Relaxed crystal structures

Hg3SbF6 (P-31m), relaxed in r2SCAN+rVV10:
{"group": "P-31m", "cell": {"a": 5.05, "c": 7.425}, "sites": [["Hg", "1a", 0, 0, 0], ["Hg", "2c", "1/3", "2/3", 0], ["Sb", "1b", 0, 0, 0.5], ["F", "6k", 0.3031, 0, 0.3488]]}

Hg3TaF6 (P-31m), relaxed in r2SCAN+rVV10:
{"group": "P-31m", "cell": {"a": 5.047, "c": 7.43}, "sites": [["Hg", "1a", 0, 0, 0], ["Hg", "2c", "1/3", "2/3", 0], ["Ta", "1b", 0, 0, 0.5], ["F", "6k", 0.3049, 0, 0.3478]]}

Hg3NbF6 (P-31m), relaxed in r2SCAN+rVV10:
{"group": "P-31m", "cell": {"a": 5.047, "c": 7.418}, "sites": [["Hg", "1a", 0, 0, 0], ["Hg", "2c", "1/3", "2/3", 0], ["Nb", "1b", 0, 0, 0.5], ["F", "6k", 0.3044, 0, 0.3475]]}

HgTa3Te6 (P-3m1), relaxed in r2SCAN+rVV10:
{"group": "P-3m1", "cell": {"a": 3.686, "c": 23.639}, "sites": [["Hg", "1a", 0, 0, 0], ["Te", "2d", "1/3", "2/3", 0.1304], ["Ta", "2c", 0, 0, 0.207], ["Te", "2d", "2/3", "1/3", 0.283], ["Te", "2d", "1/3", "2/3", 0.4238], ["Ta", "1b", 0, 0, 0.5]]}

Hf9Os7Hg2Sb2 (P4mm), relaxed in r2SCAN+rVV10:
{"group": "P4mm", "cell": {"a": 3.195, "c": 37.309}, "sites": [["Sb", "1a", 0, 0, 0.0419], ["Hf", "1b", 0.5, 0.5, 0.1017], ["Os", "1a", 0, 0, 0.1455], ["Hf", "1b", 0.5, 0.5, 0.1898], ["Os", "1a", 0, 0, 0.2337], ["Hf", "1b", 0.5, 0.5, 0.2774], ["Os", "1a", 0, 0, 0.3221], ["Hf", "1b", 0.5, 0.5, 0.3657], ["Hg", "1a", 0, 0, 0.4221], ["Hg", "1b", 0.5, 0.5, 0.4795], ["Hf", "1a", 0, 0, 0.536], ["Os", "1b", 0.5, 0.5, 0.5798], ["Hf", "1a", 0, 0, 0.6242], ["Os", "1b", 0.5, 0.5, 0.668], ["Hf", "1a", 0, 0, 0.7118], ["Os", "1b", 0.5, 0.5, 0.7556], ["Hf", "1a", 0, 0, 0.7995], ["Os", "1b", 0.5, 0.5, 0.8436], ["Hf", "1a", 0, 0, 0.8876], ["Sb", "1b", 0.5, 0.5, 0.9474]]}

Hf9Os7Hg2Bi2 (P4mm), relaxed in r2SCAN+rVV10:
{"group": "P4mm", "cell": {"a": 3.204, "c": 37.54}, "sites": [["Bi", "1a", 0, 0, 0.0472], ["Hf", "1b", 0.5, 0.5, 0.1103], ["Os", "1a", 0, 0, 0.1536], ["Hf", "1b", 0.5, 0.5, 0.1976], ["Os", "1a", 0, 0, 0.2412], ["Hf", "1b", 0.5, 0.5, 0.2844], ["Os", "1a", 0, 0, 0.3289], ["Hf", "1b", 0.5, 0.5, 0.3721], ["Hg", "1a", 0, 0, 0.4279], ["Hg", "1b", 0.5, 0.5, 0.4846], ["Hf", "1a", 0, 0, 0.5406], ["Os", "1b", 0.5, 0.5, 0.584], ["Hf", "1a", 0, 0, 0.6281], ["Os", "1b", 0.5, 0.5, 0.6715], ["Hf", "1a", 0, 0, 0.715], ["Os", "1b", 0.5, 0.5, 0.7583], ["Hf", "1a", 0, 0, 0.8019], ["Os", "1b", 0.5, 0.5, 0.8457], ["Hf", "1a", 0, 0, 0.8892], ["Bi", "1b", 0.5, 0.5, 0.9522]]}

Ta2W6HgBi (P4/nmm), relaxed in r2SCAN+rVV10:
{"group": "P4/nmm", "origin": 2, "cell": {"a": 3.192, "c": 36.712}, "sites": [["W", "2c", 0.25, 0.25, 0.0217], ["W", "2c", 0.75, 0.75, 0.0638], ["Ta", "2c", 0.25, 0.25, 0.1083], ["W", "2c", 0.75, 0.75, 0.153], ["W", "2c", 0.25, 0.25, 0.1949], ["W", "2c", 0.75, 0.75, 0.2384], ["W", "2c", 0.25, 0.25, 0.2805], ["Ta", "2c", 0.75, 0.75, 0.3235], ["Bi", "2c", 0.25, 0.25, 0.3816], ["Hg", "2c", 0.75, 0.75, 0.4645]]}
